Relaxed structures: Pnma Sb2Se3(100) on P4/nmm LaCuOSe(102)

1 cell of Sb2Se3(100) on 1 of LaCuOSe(102), with [010] along [010]; the film is strained by +2.4% and +1.3% in the plane and −1.3% along its normal. The learned potential PET-MAD placed the film on the substrate, for up to three pairs of terminations. DFT then relaxed up to 6 Å on each side of the interface, with the rest of the substrate held and the rest of the film rigid, and the same atoms of each slab alone.

The interface (14 Cu, 14 La, 14 O, 16 Sb and 38 Se atoms), relaxed in r2SCAN+rVV10:
96
Lattice="4.0426 0 0 0 11.9122 0 0 0 57.6" pbc="T T F"
O 0 1.399 7.073
Se 4.042 9.895 7.431
Cu 0.002 7.51 7.591
La 4.041 3.62 7.75
La 2.017 0.488 7.822
Se 2.021 6.237 7.828
O 2.021 2.746 8.517
Cu 2.023 8.868 8.516
Cu 0.005 10.063 9.896
O 4.042 4.103 10
Se 0.002 0.611 10.455
La 4.042 6.408 10.623
La 2.019 3.207 10.87
Se 2.024 8.999 10.981
Cu 2.024 11.438 11.434
O 2.022 5.494 11.454
Cu 0 0.937 12.931
O 0 6.893 12.931
Se 0 3.389 13.417
La 0 9.172 13.576
La 2.021 5.986 13.769
Se 2.021 11.77 13.929
Cu 2.021 2.309 14.415
O 2.021 8.265 14.415
Cu 0 3.681 15.899
O 0 9.637 15.899
Se 0 6.133 16.386
La 0 0.004 16.545
La 2.021 8.729 16.738
Se 2.021 2.601 16.897
Cu 2.021 5.053 17.384
O 2.021 11.009 17.384
O 0 0.469 18.868
Cu 0 6.425 18.868
Se 0 8.876 19.355
La 0 2.748 19.514
La 2.021 11.473 19.707
Se 2.021 5.345 19.866
O 2.021 1.84 20.353
Cu 2.021 7.797 20.353
O 4.042 3.257 21.801
Cu 4.037 9.132 21.832
Se 4.042 11.566 22.333
La 4.041 5.507 22.498
La 2.02 2.32 22.649
Se 2.018 8.104 22.881
O 2.019 4.612 23.348
Cu 2.021 10.552 23.488
Cu 4.04 11.666 24.803
O 4.04 5.93 24.871
Se 4.039 2.358 25.149
La 4.04 8.17 25.558
Cu 2.018 1.153 25.701
La 2.019 5.053 25.667
Se 2.018 10.718 26.004
O 2.018 7.308 26.296
Se 2.012 2.74 28.032
Sb 4.032 0.909 28.621
Se 4.034 5.759 28.685
Se 2.012 10.943 29.702
Sb 2.012 4.55 30.019
Sb 4.033 8.637 30.706
Se 4.034 1.924 31.041
Se 2.013 7.183 31.748
Sb 2.01 0.106 32.085
Se 4.034 10.13 32.841
Se 2.011 4.238 33.743
Sb 4.032 6.033 34.526
Se 4.035 1.231 34.734
Se 2.014 7.975 35.578
Sb 2.015 2.611 35.852
Sb 4.035 10.373 36.607
Se 4.034 4.978 36.895
Se 2.016 11.727 37.744
Sb 2.017 6.931 37.955
Se 4.036 8.735 38.717
Se 2.013 2.768 39.663
Sb 4.033 0.97 40.448
Se 4.034 5.777 40.653
Se 2.011 10.938 41.497
Sb 2.012 4.401 41.768
Sb 4.032 8.551 42.536
Se 4.033 2.03 42.819
Se 2.009 7.189 43.662
Sb 2.007 0.077 43.867
Se 4.032 10.187 44.641
Se 2.011 4.238 45.582
Sb 4.024 6.061 46.392
Se 4.032 1.232 46.633
Se 2.02 7.966 47.406
Sb 2.01 2.68 47.705
Sb 4.034 10.602 48.6
Se 4.037 4.954 48.722
Sb 2.013 7.03 49.79
Se 2.013 11.829 49.824
Se 4.036 8.756 50.611

The strained slab of Pnma Sb2Se3(100) alone (16 Sb and 24 Se atoms), relaxed in r2SCAN+rVV10:
40
Lattice="4.0426 0 0 0 11.9122 0 0 0 35.84" pbc="T T F"
Se 2.01 2.714 6.55
Se 4.034 5.762 7.316
Sb 4.029 0.989 7.359
Se 2.011 10.847 8.415
Sb 2.012 4.551 8.556
Sb 4.031 8.543 9.407
Se 4.033 1.909 9.749
Se 2.01 7.092 10.465
Sb 2.011 0.001 10.765
Se 4.033 10.06 11.55
Se 2.013 4.174 12.449
Sb 4.035 5.97 13.232
Se 4.037 1.167 13.44
Se 2.016 7.912 14.284
Sb 2.017 2.547 14.558
Sb 4.038 10.309 15.312
Se 4.037 4.914 15.601
Se 2.018 11.663 16.45
Sb 2.02 6.867 16.66
Se 4.038 8.671 17.422
Se 2.016 2.704 18.369
Sb 4.036 0.907 19.153
Se 4.037 5.713 19.359
Se 2.013 10.874 20.203
Sb 2.014 4.337 20.474
Sb 4.035 8.487 21.241
Se 4.035 1.966 21.525
Se 2.011 7.125 22.368
Sb 2.01 0.013 22.572
Se 4.034 10.123 23.346
Se 2.013 4.174 24.287
Sb 4.027 5.997 25.097
Se 4.034 1.169 25.339
Se 2.022 7.902 26.111
Sb 2.013 2.617 26.41
Sb 4.037 10.538 27.306
Se 4.039 4.89 27.427
Sb 2.016 6.966 28.495
Se 2.015 11.765 28.53
Se 4.039 8.692 29.317
